Relaxed structures: Fm-3m Au(110) on Cmce FeSi2(110)

8 cells of Au(110) on 2 of FeSi2(110), with [3-3-2] along [1-1-2]; the film is strained by +3.5% and −2.6% in the plane and −0.4% along its normal. The learned potential PET-MAD placed the film on the substrate, for up to three pairs of terminations. DFT then relaxed up to 6 Å on each side of the interface, with the rest of the substrate held and the rest of the film rigid, and the same atoms of each slab alone.

The strained slab of Fm-3m Au(110) alone (Au64), relaxed in r2SCAN+rVV10:
64
Lattice="6.2298 7.7428 0 -6.2298 7.7428 0 0 0 23.04" pbc="T T F"
Au -1.784 2.48 6.59
Au 2.905 4.428 6.586
Au -1.017 5.404 6.587
Au -4.886 6.391 6.588
Au 3.685 7.318 6.586
Au -0.232 8.299 6.583
Au -4.125 9.266 6.589
Au 0.545 11.159 6.582
Au 0.549 3.467 7.825
Au -3.358 4.417 7.81
Au 1.328 6.357 7.825
Au 2.115 9.243 7.845
Au -0.981 13.122 7.824
Au -0.229 0.554 7.859
Au -2.563 7.332 7.853
Au -1.794 10.225 7.85
Au -1.8 2.476 9.404
Au 2.874 4.408 9.404
Au -1.025 5.372 9.402
Au -4.909 6.335 9.405
Au 3.652 7.296 9.403
Au -0.237 8.274 9.405
Au -4.137 9.255 9.407
Au 0.544 11.18 9.401
Au -0.247 0.525 10.793
Au 0.528 3.433 10.792
Au -3.361 4.397 10.791
Au 1.31 6.331 10.791
Au -2.584 7.305 10.794
Au 2.091 9.235 10.794
Au -1.8 10.207 10.794
Au -1.023 13.106 10.791
Au -1.81 2.454 12.263
Au 2.862 4.389 12.263
Au -1.031 5.357 12.263
Au -4.925 6.325 12.263
Au 3.641 7.293 12.263
Au -0.252 8.261 12.263
Au -4.146 9.228 12.263
Au 0.526 11.164 12.263
Au -0.251 0.516 13.676
Au 0.528 3.42 13.676
Au -3.366 4.388 13.676
Au 1.307 6.324 13.676
Au -2.587 7.291 13.676
Au 2.085 9.227 13.676
Au -1.808 10.195 13.676
Au -1.029 13.098 13.676
Au -1.81 2.45 15.244
Au 2.862 4.386 15.244
Au -1.031 5.354 15.244
Au -4.925 6.322 15.244
Au 3.641 7.29 15.244
Au -0.253 8.257 15.244
Au -4.146 9.225 15.244
Au 0.526 11.161 15.244
Au -0.254 0.516 16.508
Au 0.524 3.42 16.508
Au -3.369 4.388 16.508
Au 1.303 6.323 16.508
Au -2.59 7.291 16.508
Au 2.082 9.227 16.508
Au -1.812 10.195 16.508
Au -1.033 13.098 16.508
